Relaxed crystal structures

HgCd2TeSe2 (Cmc21), relaxed in r2SCAN+rVV10:
{"group": "Cmc2_1", "cell": {"a": 13.246, "b": 7.628, "c": 7.237}, "sites": [["Cd", "8b", 0.1755, 0.1581, 0.994], ["Hg", "4a", 0, 0.3229, 0.5161], ["Se", "8b", 0.1697, 0.164, 0.6283], ["Te", "4a", 0, 0.325, 0.1269]]}

HgCd3Zn2Te2Se4 (P-4m2), relaxed in r2SCAN+rVV10:
{"group": "P-4m2", "cell": {"a": 4.299, "c": 18.338}, "sites": [["Hg", "1a", 0, 0, 0], ["Zn", "2f", 0.5, 0.5, 0.1787], ["Cd", "2e", 0, 0, 0.3328], ["Cd", "1c", 0.5, 0.5, 0.5], ["Te", "2g", 0, 0.5, 0.0971], ["Se", "2g", 0, 0.5, 0.7515], ["Se", "2g", 0, 0.5, 0.4164]]}

HgCd2TeSe2 (Cc), relaxed in r2SCAN+rVV10:
{"group": "Cc", "cell": {"a": 7.648, "b": 13.251, "c": 7.652, "beta": 109.51}, "sites": [["Hg", "4a", 0.01, 0.9084, 0.01], ["Cd", "4a", 0.0118, 0.2599, 0.9971], ["Cd", "4a", 0.9872, 0.582, 0.994], ["Te", "4a", 0.3778, 0.5865, 0.1226], ["Se", "4a", 0.3808, 0.9173, 0.1272], ["Se", "4a", 0.3788, 0.2452, 0.129]]}

HgCd5Te2Se4 (C2), relaxed in r2SCAN+rVV10:
{"group": "C2", "cell": {"a": 13.974, "b": 6.241, "c": 8.833, "beta": 108.52}, "sites": [["Hg", "2a", 0, 0, 0], ["Cd", "4c", 0.3323, 0.9983, 0.1571], ["Cd", "4c", 0.6575, 0.0155, 0.3193], ["Cd", "2b", 0, 0.0442, 0.5], ["Se", "4c", 0.1663, 0.7592, 0.0791], ["Se", "4c", -0.0023, 0.262, 0.2411], ["Te", "4c", 0.3335, 0.2654, 0.413]]}

HgCd4ZnTe2Se4 (C2), relaxed in r2SCAN+rVV10:
{"group": "C2", "cell": {"a": 13.732, "b": 6.167, "c": 8.754, "beta": 108.44}, "sites": [["Hg", "2a", 0, 0.984, 0], ["Zn", "2b", 0, 0.9656, 0.5], ["Cd", "4c", 0.3285, 0.002, 0.1675], ["Cd", "4c", 0.6755, 0.0061, 0.3414], ["Se", "4c", 0.1694, 0.7368, 0.0846], ["Te", "4c", 0.0029, 0.2315, 0.2663], ["Se", "4c", 0.3405, 0.2549, 0.4198]]}

HgCd4ZnTe2Se4 (Cm), relaxed in r2SCAN+rVV10:
{"group": "Cm", "cell": {"a": 7.554, "b": 13.041, "c": 7.558, "beta": 109.14}, "sites": [["Hg", "2a", 0, 0, 0], ["Zn", "2a", 0.49, 0, 0.5134], ["Cd", "4b", 0.0093, 0.329, 0.9915], ["Cd", "4b", 0.5099, 0.3242, 0.4927], ["Te", "2a", 0.3878, 0, 0.1456], ["Te", "2a", 0.8592, 0, 0.6116], ["Se", "4b", 0.8785, 0.1699, 0.1226], ["Se", "4b", 0.3828, 0.159, 0.62]]}

Hg2Cd6ZnTe3Se6 (Imm2), relaxed in r2SCAN+rVV10:
{"group": "Imm2", "cell": {"a": 13.188, "b": 13.12, "c": 6.18}, "sites": [["Zn", "2a", 0, 0, 0.9803], ["Hg", "4c", 0.3315, 0, -0.0054], ["Cd", "4d", 0, 0.3212, 0.02], ["Cd", "8e", 0.3349, 0.3283, 0.0196], ["Te", "4c", 0.1562, 0, 0.2458], ["Te", "2b", 0, 0.5, 0.7664], ["Se", "4d", 0, 0.1583, 0.767], ["Se", "8e", 0.3328, 0.1699, 0.7557]]}

HgCd3Zn2Te2Se4 (Pm), relaxed in r2SCAN+rVV10:
{"group": "Pm", "cell": {"a": 12.826, "b": 4.312, "c": 6.133, "beta": 90.01}, "sites": [["Zn", "1a", 0, 0, 0.98], ["Zn", "1b", 0.4996, 0.5, 0.4778], ["Hg", "1a", 0.3314, 0, 0.0078], ["Cd", "1a", 0.672, 0, 0.0133], ["Cd", "1b", 0.1706, 0.5, 0.5129], ["Cd", "1b", 0.8292, 0.5, 0.5122], ["Te", "1b", -0.0001, 0.5, 0.2252], ["Te", "1a", 0.5019, 0, 0.7236], ["Se", "1a", 0.1592, 0, 0.7616], ["Se", "1a", 0.8399, 0, 0.7624], ["Se", "1b", 0.3393, 0.5, 0.2653], ["Se", "1b", 0.6602, 0.5, 0.2629]]}

HgCd4ZnTe2Se4 (P1), relaxed in r2SCAN+rVV10:
{"group": "P1", "cell": {"a": 7.531, "b": 7.561, "c": 7.57, "alpha": 99.66, "beta": 99.46, "gamma": 120.09}, "sites": [["Hg", "1a", 0.102, 0.918, 0.01], ["Zn", "1a", 0.9346, 0.1076, 0.5175], ["Cd", "1a", 0.7644, 0.2635, 0.996], ["Cd", "1a", 0.281, 0.7504, 0.5004], ["Cd", "1a", 0.4165, 0.5686, 0.9937], ["Cd", "1a", 0.583, 0.4028, 0.4964], ["Te", "1a", 0.8047, 0.9689, 0.149], ["Te", "1a", 0.9723, 0.8071, 0.6202], ["Se", "1a", 0.4752, 0.2957, 0.1269], ["Se", "1a", 0.2898, 0.4431, 0.6222], ["Se", "1a", 0.1432, 0.6253, 0.1298], ["Se", "1a", 0.6533, 0.1295, 0.6246]]}

Hg2Cd5Zn2Te3Se6 (P1), relaxed in r2SCAN+rVV10:
{"group": "P1", "cell": {"a": 13.068, "b": 7.496, "c": 6.157, "alpha": 65.75, "beta": 89.99, "gamma": 73.19}, "sites": [["Hg", "1a", 0, 0, 0], ["Hg", "1a", 0.4467, 0.3289, 0.3482], ["Zn", "1a", 0.3355, -0.0033, 0.9834], ["Zn", "1a", 0.6647, 0.0027, 0.9799], ["Cd", "1a", 0.1123, 0.3421, 0.3461], ["Cd", "1a", 0.7703, 0.3558, 0.3422], ["Cd", "1a", 0.2301, 0.644, 0.6977], ["Cd", "1a", 0.5552, 0.6592, 0.6915], ["Cd", "1a", 0.8885, 0.6573, 0.6883], ["Te", "1a", 0.1792, -0.0079, 0.251], ["Te", "1a", 0.8207, 0.0078, 0.2433], ["Te", "1a", 0.5011, -0.0062, 0.2303], ["Se", "1a", 0.9431, 0.339, 0.5812], ["Se", "1a", 0.0573, 0.6607, 0.9206], ["Se", "1a", 0.2821, 0.3139, 0.6104], ["Se", "1a", 0.612, 0.3242, 0.6115], ["Se", "1a", 0.3884, 0.6758, 0.9341], ["Se", "1a", 0.7179, 0.6853, 0.9233]]}

AgCd4InTe2Se4 (C2), relaxed in r2SCAN+rVV10:
{"group": "C2", "cell": {"a": 13.932, "b": 6.195, "c": 8.802, "beta": 108.33}, "sites": [["Ag", "2a", 0, 0.98, 0], ["In", "2b", 0, 1.0293, 0.5], ["Cd", "4c", 0.3275, 0.0387, 0.1585], ["Cd", "4c", 0.6738, 0.044, 0.335], ["Se", "4c", 0.1718, 0.7775, 0.0876], ["Te", "4c", 0.0027, 0.2754, 0.2397], ["Se", "4c", 0.3363, 0.2854, 0.4173]]}

Hg2Cd5Zn2Te3Se6 (I-4m2), relaxed in r2SCAN+rVV10:
{"group": "I-4m2", "cell": {"a": 4.339, "c": 55.27}, "sites": [["Cd", "2a", 0, 0, 0], ["Se", "4f", 0, 0.5, 0.0273], ["Cd", "4e", 0, 0, 0.5547], ["Se", "4f", 0, 0.5, 0.9179], ["Zn", "4e", 0, 0, 0.1045], ["Se", "4f", 0, 0.5, 0.1269], ["Cd", "4e", 0, 0, 0.6545], ["Te", "4f", 0, 0.5, 0.8138], ["Hg", "4e", 0, 0, 0.2181], ["Te", "2c", 0, 0.5, 0.25]]}

Hg2Cd5Zn2Te3Se6 (C2), relaxed in r2SCAN+rVV10:
{"group": "C2", "cell": {"a": 13.734, "b": 6.117, "c": 13.041, "beta": 108.85}, "sites": [["Cd", "2a", 0, 0, 0], ["Zn", "4c", 0.3251, 0.0106, 0.1002], ["Cd", "4c", 0.66, 0.9952, 0.2025], ["Cd", "4c", 0.979, 0.0186, 0.3068], ["Hg", "4c", 0.3348, 0.0374, 0.4414], ["Se", "4c", 0.6728, 0.2652, 0.0463], ["Se", "4c", 0.9818, 0.2827, 0.1483], ["Se", "4c", 0.3234, 0.2406, 0.2546], ["Te", "4c", 0.6596, 0.2691, 0.3742], ["Te", "2b", 0, 0.2457, 0.5]]}
